Relaxed point defects in TiRh2Ni (P42/mmc)

Each is one defect in a periodic cell, named by the atoms that it adds and removes. Nearby atoms may have rearranged, and its site needn't be the most stable one. Unless it was free, the lattice is the bulk crystal's, which may come from another functional.

One Ti vacancy (Ni16Rh32Ti15), relaxed in r2SCAN:
63
Lattice="-7.4049 -7.4049 0 7.4049 -7.4049 0 0 7.4049 7.6689" pbc="T T T"
Rh -1.846 -11.11 0.006
Rh 1.846 -11.11 0.006
Ni -3.707 -9.257 0.002
Ni 0 -9.254 0.001
Ni 3.707 -9.257 0.002
Rh -5.589 -7.405 0.021
Rh -1.855 -7.405 0.004
Rh 1.855 -7.405 0.004
Rh 5.589 -7.405 0.021
Ni -3.707 -5.553 0.002
Ni 0 -5.556 0.001
Ni 3.707 -5.553 0.002
Rh -1.846 -3.7 0.006
Rh 1.846 -3.7 0.006
Ti 0 -11.11 1.918
Rh -1.85 -9.255 1.917
Rh 1.85 -9.255 1.917
Ti -3.705 -7.405 1.916
Ti 0 -7.405 1.917
Ti 3.705 -7.405 1.916
Rh -5.592 -5.592 1.917
Rh -1.85 -5.555 1.917
Rh 1.85 -5.555 1.917
Rh 5.592 -5.592 1.917
Ti -3.702 -3.702 1.917
Ti 0 -3.7 1.918
Ti 3.702 -3.702 1.917
Rh -1.813 -1.813 1.917
Rh 1.813 -1.813 1.917
Rh 0 -9.26 3.83
Ni -1.849 -7.405 3.833
Ni 1.849 -7.405 3.833
Rh -3.705 -5.559 3.829
Rh 0 -5.55 3.83
Rh 3.705 -5.559 3.829
Ni -5.553 -3.707 3.832
Ni -1.852 -3.698 3.832
Ni 1.852 -3.698 3.832
Ni 5.553 -3.707 3.832
Rh -3.7 -1.846 3.829
Rh 0 -1.816 3.814
Rh 3.7 -1.846 3.829
Ni -1.851 0 3.843
Ni 1.851 0 3.843
Rh 0 1.816 3.814
Ti 0 -7.405 5.75
Rh -1.848 -5.546 5.746
Rh 1.848 -5.546 5.746
Ti 0 -3.667 5.72
Rh -5.557 -1.859 5.746
Rh 5.557 -1.859 5.746
Ti 0 3.667 5.72
Ti -3.702 -3.702 5.752
Ti 3.702 -3.702 5.752
Rh -1.859 -1.848 5.757
Rh 1.859 -1.848 5.757
Ti -3.738 0 5.783
Ti 0 0 5.754
Ti 3.738 0 5.783
Rh -1.859 1.848 5.757
Rh 1.859 1.848 5.757
Ni 0 -5.554 7.66
Ni 0 5.554 7.66
